Relaxed structures from a DFT study of atomic N adsorbed on Mo(110) precovered with 10.7 F per nm²

They can include metastable forms and reference structures, such as a clean host or a free molecule. Learned potentials proposed many of the starting structures, and made any amorphous part.

A slab (F12Mo64N), relaxed in rev-vdW-DF2 with the first 32 atoms held:
77
Lattice="10.9074 0 0 -3.6358 10.2836 0 0 0 22.5" pbc="T T F"
Mo 0 0 6
Mo 2.727 0 6
Mo 5.454 0 6
Mo 8.181 0 6
Mo -0.909 2.571 6
Mo 1.818 2.571 6
Mo 4.545 2.571 6
Mo 7.272 2.571 6
Mo -1.818 5.142 6
Mo 0.909 5.142 6
Mo 3.636 5.142 6
Mo 6.363 5.142 6
Mo -2.727 7.713 6
Mo 0 7.713 6
Mo 2.727 7.713 6
Mo 5.454 7.713 6
Mo 0.909 1.285 8.226
Mo 3.636 1.285 8.226
Mo 6.363 1.285 8.226
Mo 9.089 1.285 8.226
Mo 0 3.856 8.226
Mo 2.727 3.856 8.226
Mo 5.454 3.856 8.226
Mo 8.181 3.856 8.226
Mo -0.909 6.427 8.226
Mo 1.818 6.427 8.226
Mo 4.545 6.427 8.226
Mo 7.272 6.427 8.226
Mo -1.818 8.998 8.226
Mo 0.909 8.998 8.226
Mo 3.636 8.998 8.226
Mo 6.363 8.998 8.226
Mo -0.899 2.567 10.441
Mo 4.535 2.564 10.425
Mo -2.706 7.7 10.409
Mo 0.016 7.71 10.448
Mo 2.741 7.703 10.428
Mo 7.268 10.256 10.442
Mo 8.2 -0.001 10.501
Mo 1.84 2.55 10.536
Mo 7.292 2.559 10.477
Mo -1.8 5.13 10.46
Mo 0.935 5.143 10.514
Mo 3.644 5.145 10.454
Mo 6.35 5.138 10.47
Mo 5.453 7.717 10.481
Mo -0.897 10.28 10.508
Mo 1.815 10.267 10.458
Mo 0.876 1.32 12.616
Mo 6.339 1.405 12.571
Mo 5.518 3.889 12.589
Mo 1.823 6.4 12.645
Mo 7.224 6.439 12.648
Mo -1.863 8.941 12.622
Mo 6.576 8.94 12.65
Mo 9.193 1.178 12.664
Mo 0.017 3.756 12.703
Mo 2.961 3.804 12.684
Mo 8.448 3.848 12.711
Mo -0.957 6.382 12.7
Mo 4.53 6.486 12.689
Mo 1.089 8.88 12.662
Mo 3.582 8.956 12.659
Mo 3.808 1.317 12.76
N 8.56 5.499 13.785
F 2.061 0.286 14.003
F 7.487 0.395 14.008
F 6.755 3.012 14.067
F 0.386 5.458 14.079
F 2.989 5.484 14.15
F 5.76 5.507 14.092
F -0.676 8.067 14.1
F 0.979 10.268 14.244
F 0.763 2.667 14.274
F 4.419 7.942 14.257
F 6.308 10.232 14.278
F 3.448 2.616 14.367

A slab (F12Mo64N), relaxed in rev-vdW-DF2 with the first 32 atoms held:
77
Lattice="10.9074 0 0 -3.6358 10.2836 0 0 0 22.5" pbc="T T F"
Mo 0 0 6
Mo 2.727 0 6
Mo 5.454 0 6
Mo 8.181 0 6
Mo -0.909 2.571 6
Mo 1.818 2.571 6
Mo 4.545 2.571 6
Mo 7.272 2.571 6
Mo -1.818 5.142 6
Mo 0.909 5.142 6
Mo 3.636 5.142 6
Mo 6.363 5.142 6
Mo -2.727 7.713 6
Mo 0 7.713 6
Mo 2.727 7.713 6
Mo 5.454 7.713 6
Mo 0.909 1.285 8.226
Mo 3.636 1.285 8.226
Mo 6.363 1.285 8.226
Mo 9.089 1.285 8.226
Mo 0 3.856 8.226
Mo 2.727 3.856 8.226
Mo 5.454 3.856 8.226
Mo 8.181 3.856 8.226
Mo -0.909 6.427 8.226
Mo 1.818 6.427 8.226
Mo 4.545 6.427 8.226
Mo 7.272 6.427 8.226
Mo -1.818 8.998 8.226
Mo 0.909 8.998 8.226
Mo 3.636 8.998 8.226
Mo 6.363 8.998 8.226
Mo 0.005 0.014 10.447
Mo -0.911 2.592 10.426
Mo 1.821 2.579 10.405
Mo 4.54 2.581 10.416
Mo 7.261 2.584 10.415
Mo 0.018 7.702 10.408
Mo 5.481 7.694 10.41
Mo 2.739 0.011 10.468
Mo -2.698 7.709 10.452
Mo 2.756 7.717 10.458
Mo 1.829 10.272 10.484
Mo 4.549 10.278 10.453
Mo 0.911 5.141 10.552
Mo 3.647 5.125 10.55
Mo 6.371 5.14 10.562
Mo 9.084 5.146 10.561
Mo 0.781 1.281 12.638
Mo 3.528 1.301 12.596
Mo 6.243 1.308 12.615
Mo 8.963 1.28 12.597
Mo 1.73 6.461 12.638
Mo -1.599 8.907 12.566
Mo 1.03 8.951 12.615
Mo 6.453 9.004 12.612
Mo 0.025 3.733 12.655
Mo 8.176 3.706 12.715
Mo 4.586 6.557 12.681
Mo 3.853 8.912 12.659
Mo 5.481 3.633 12.775
Mo 2.743 3.651 12.768
Mo -0.926 6.577 12.78
Mo 7.276 6.569 12.762
N 10.352 0.302 13.708
F 2.132 0.323 14.027
F 4.796 0.452 14.051
F 7.518 0.491 14.082
F 3.144 5.884 14.061
F -1.304 4.058 14.209
F 2.393 8.486 14.164
F 1.377 3.727 14.312
F 6.902 3.83 14.328
F 5.858 6.196 14.268
F 0.449 6.338 14.307
F 4.171 3.605 14.359
F 8.582 6.432 14.356

A slab (F12Mo64N), relaxed in rev-vdW-DF2 with the first 32 atoms held:
77
Lattice="10.9074 0 0 -3.6358 10.2836 0 0 0 22.5" pbc="T T F"
Mo 0 0 6
Mo 2.727 0 6
Mo 5.454 0 6
Mo 8.181 0 6
Mo -0.909 2.571 6
Mo 1.818 2.571 6
Mo 4.545 2.571 6
Mo 7.272 2.571 6
Mo -1.818 5.142 6
Mo 0.909 5.142 6
Mo 3.636 5.142 6
Mo 6.363 5.142 6
Mo -2.727 7.713 6
Mo 0 7.713 6
Mo 2.727 7.713 6
Mo 5.454 7.713 6
Mo 0.909 1.285 8.226
Mo 3.636 1.285 8.226
Mo 6.363 1.285 8.226
Mo 9.089 1.285 8.226
Mo 0 3.856 8.226
Mo 2.727 3.856 8.226
Mo 5.454 3.856 8.226
Mo 8.181 3.856 8.226
Mo -0.909 6.427 8.226
Mo 1.818 6.427 8.226
Mo 4.545 6.427 8.226
Mo 7.272 6.427 8.226
Mo -1.818 8.998 8.226
Mo 0.909 8.998 8.226
Mo 3.636 8.998 8.226
Mo 6.363 8.998 8.226
Mo 7.28 2.552 10.443
Mo 6.371 5.129 10.414
Mo 0.906 5.154 10.44
Mo 3.65 5.154 10.436
Mo -0.894 10.269 10.414
Mo 4.565 10.274 10.43
Mo 5.476 0 10.468
Mo 1.839 2.56 10.477
Mo 4.564 2.557 10.485
Mo 9.998 2.565 10.491
Mo 9.087 5.132 10.452
Mo -2.714 7.709 10.487
Mo 0.024 7.698 10.53
Mo 2.729 7.709 10.517
Mo 5.447 7.724 10.481
Mo -3.612 10.273 10.48
Mo 3.708 1.22 12.617
Mo 9.131 1.291 12.635
Mo 0.042 3.778 12.592
Mo 2.631 3.881 12.592
Mo 5.461 3.892 12.601
Mo 4.597 6.248 12.624
Mo 7.248 6.467 12.635
Mo 0.841 8.991 12.618
Mo 1.141 1.089 12.67
Mo 6.595 1.192 12.667
Mo 8.172 3.919 12.688
Mo -0.86 6.21 12.721
Mo -1.8 9.017 12.701
Mo 6.306 8.967 12.71
Mo 3.678 9.085 12.684
Mo 1.888 6.244 12.791
N 8.521 5.518 13.798
F 3.95 3.039 14.002
F 2.223 8.324 14.04
F 10.442 0.51 14.107
F 5.079 0.689 14.144
F 1.248 2.868 14.074
F 6.658 2.989 14.087
F 9.48 2.957 14.062
F 7.661 8.177 14.124
F 3.449 6.149 14.333
F -0.487 8.694 14.26
F 4.933 8.758 14.306
F 0.515 6.191 14.363

A slab (F12Mo64N), relaxed in rev-vdW-DF2 with the first 32 atoms held:
77
Lattice="10.9074 0 0 -3.6358 10.2836 0 0 0 22.5" pbc="T T F"
Mo 0 0 6
Mo 2.727 0 6
Mo 5.454 0 6
Mo 8.181 0 6
Mo -0.909 2.571 6
Mo 1.818 2.571 6
Mo 4.545 2.571 6
Mo 7.272 2.571 6
Mo -1.818 5.142 6
Mo 0.909 5.142 6
Mo 3.636 5.142 6
Mo 6.363 5.142 6
Mo -2.727 7.713 6
Mo 0 7.713 6
Mo 2.727 7.713 6
Mo 5.454 7.713 6
Mo 0.909 1.285 8.226
Mo 3.636 1.285 8.226
Mo 6.363 1.285 8.226
Mo 9.089 1.285 8.226
Mo 0 3.856 8.226
Mo 2.727 3.856 8.226
Mo 5.454 3.856 8.226
Mo 8.181 3.856 8.226
Mo -0.909 6.427 8.226
Mo 1.818 6.427 8.226
Mo 4.545 6.427 8.226
Mo 7.272 6.427 8.226
Mo -1.818 8.998 8.226
Mo 0.909 8.998 8.226
Mo 3.636 8.998 8.226
Mo 6.363 8.998 8.226
Mo 2.714 0.005 10.445
Mo 1.812 2.577 10.405
Mo 0.886 5.148 10.435
Mo -0.012 7.717 10.446
Mo 5.413 7.678 10.395
Mo 7.27 10.276 10.418
Mo 7.303 2.54 10.453
Mo -0.886 2.565 10.529
Mo 4.558 2.561 10.474
Mo -1.769 5.105 10.514
Mo 3.638 5.128 10.521
Mo 6.36 5.117 10.461
Mo -2.694 7.687 10.479
Mo 2.739 7.699 10.53
Mo 1.841 10.266 10.502
Mo 4.545 10.268 10.466
Mo 7.237 6.444 12.5
Mo 6.428 8.956 12.547
Mo 3.639 1.304 12.599
Mo 8.136 3.803 12.645
Mo 2.676 3.904 12.596
Mo 1.748 6.462 12.608
Mo 0.899 9.087 12.576
Mo 9.094 1.141 12.708
Mo 1.022 1.292 12.654
Mo 6.421 1.282 12.658
Mo 5.654 3.746 12.7
Mo -1.828 8.995 12.663
Mo 0.173 3.886 12.768
Mo -0.772 6.472 12.787
Mo 4.757 6.502 12.771
Mo 3.818 8.99 12.784
N 10.855 0.004 13.694
F 3.896 2.957 14.033
F 2.964 5.507 14.023
F 8.307 5.479 14.023
F 2.047 8.091 14.035
F 4.834 0.413 14.088
F 9.321 2.842 14.068
F 5.516 5.142 14.249
F 7.546 0.416 14.251
F 1.001 2.666 14.298
F -1.202 7.852 14.324
F -0.097 5.21 14.361
F 4.536 7.831 14.388

A slab (F12Mo64N), relaxed in rev-vdW-DF2 with the first 32 atoms held:
77
Lattice="10.9074 0 0 -3.6358 10.2836 0 0 0 22.5" pbc="T T F"
Mo 0 0 6
Mo 2.727 0 6
Mo 5.454 0 6
Mo 8.181 0 6
Mo -0.909 2.571 6
Mo 1.818 2.571 6
Mo 4.545 2.571 6
Mo 7.272 2.571 6
Mo -1.818 5.142 6
Mo 0.909 5.142 6
Mo 3.636 5.142 6
Mo 6.363 5.142 6
Mo -2.727 7.713 6
Mo 0 7.713 6
Mo 2.727 7.713 6
Mo 5.454 7.713 6
Mo 0.909 1.285 8.226
Mo 3.636 1.285 8.226
Mo 6.363 1.285 8.226
Mo 9.089 1.285 8.226
Mo 0 3.856 8.226
Mo 2.727 3.856 8.226
Mo 5.454 3.856 8.226
Mo 8.181 3.856 8.226
Mo -0.909 6.427 8.226
Mo 1.818 6.427 8.226
Mo 4.545 6.427 8.226
Mo 7.272 6.427 8.226
Mo -1.818 8.998 8.226
Mo 0.909 8.998 8.226
Mo 3.636 8.998 8.226
Mo 6.363 8.998 8.226
Mo 1.848 2.599 10.419
Mo 5.435 7.672 10.413
Mo -3.614 10.28 10.409
Mo 2.716 0.005 10.45
Mo 7.299 2.533 10.479
Mo -0.878 2.564 10.494
Mo 4.566 2.565 10.484
Mo -1.794 5.127 10.497
Mo 0.903 5.148 10.469
Mo 3.652 5.138 10.479
Mo 6.377 5.128 10.468
Mo -2.717 7.707 10.467
Mo -0.01 7.719 10.484
Mo 2.739 7.701 10.476
Mo 4.578 10.25 10.459
Mo 1.834 10.265 10.479
Mo 3.742 1.242 12.607
Mo 1.147 1.356 12.62
Mo 8.23 3.676 12.647
Mo 7.282 6.33 12.574
Mo 1.827 6.352 12.647
Mo 6.331 8.795 12.614
Mo 0.903 9.029 12.553
Mo 9.306 1.123 12.652
Mo 6.616 1.168 12.692
Mo 0.06 3.841 12.691
Mo 2.748 3.813 12.653
Mo 5.516 3.809 12.677
Mo 4.639 6.37 12.667
Mo -0.852 6.55 12.717
Mo 3.662 9.025 12.658
Mo -1.959 9.051 12.675
N -3.615 10.271 13.557
F 8.545 5.461 14.02
F 2.118 8.113 14.04
F 5.007 0.468 14.115
F 6.733 2.86 14.146
F 9.506 2.877 14.13
F 4.026 2.961 14.094
F 3.135 5.557 14.1
F 1.292 3.005 14.196
F 5.851 5.507 14.164
F 0.355 5.615 14.18
F 4.825 8.133 14.174
F -1.23 7.935 14.306

A slab (F12Mo64), relaxed in rev-vdW-DF2 with the first 32 atoms held:
76
Lattice="10.9074 0 0 -3.6358 10.2836 0 0 0 22.5" pbc="T T F"
Mo 0 0 6
Mo 2.727 0 6
Mo 5.454 0 6
Mo 8.181 0 6
Mo -0.909 2.571 6
Mo 1.818 2.571 6
Mo 4.545 2.571 6
Mo 7.272 2.571 6
Mo -1.818 5.142 6
Mo 0.909 5.142 6
Mo 3.636 5.142 6
Mo 6.363 5.142 6
Mo -2.727 7.713 6
Mo 0 7.713 6
Mo 2.727 7.713 6
Mo 5.454 7.713 6
Mo 0.909 1.285 8.226
Mo 3.636 1.285 8.226
Mo 6.363 1.285 8.226
Mo 9.089 1.285 8.226
Mo 0 3.856 8.226
Mo 2.727 3.856 8.226
Mo 5.454 3.856 8.226
Mo 8.181 3.856 8.226
Mo -0.909 6.427 8.226
Mo 1.818 6.427 8.226
Mo 4.545 6.427 8.226
Mo 7.272 6.427 8.226
Mo -1.818 8.998 8.226
Mo 0.909 8.998 8.226
Mo 3.636 8.998 8.226
Mo 6.363 8.998 8.226
Mo 0.013 0.008 10.427
Mo 8.181 0.009 10.444
Mo 1.807 2.569 10.425
Mo 4.531 2.579 10.416
Mo 7.262 2.581 10.424
Mo 9.982 2.585 10.413
Mo -2.687 7.7 10.426
Mo 0.02 7.706 10.416
Mo 5.482 7.71 10.421
Mo 3.646 5.126 10.549
Mo 2.753 7.726 10.458
Mo -0.883 10.273 10.46
Mo 1.831 10.272 10.494
Mo 0.91 5.141 10.57
Mo 6.371 5.138 10.565
Mo 9.087 5.142 10.579
Mo 6.438 8.964 12.508
Mo 9.081 1.192 12.571
Mo 0.749 1.286 12.556
Mo 3.542 1.317 12.583
Mo 6.257 1.334 12.603
Mo 1.75 6.487 12.633
Mo -1.678 8.951 12.568
Mo 1.044 8.959 12.635
Mo 0.014 3.661 12.719
Mo 8.191 3.693 12.692
Mo 4.559 6.561 12.693
Mo 3.86 8.921 12.708
Mo 2.764 3.662 12.767
Mo 5.485 3.664 12.761
Mo -0.927 6.603 12.755
Mo 7.282 6.603 12.773
F 2.016 0.4 14.023
F 4.786 0.476 14.054
F 7.588 0.597 14.072
F 3.134 5.96 14.102
F 2.435 8.576 14.22
F 1.408 3.748 14.319
F 6.91 3.846 14.306
F -1.326 3.953 14.252
F 5.858 6.202 14.264
F 0.434 6.274 14.27
F 8.598 6.384 14.341
F 4.184 3.659 14.355
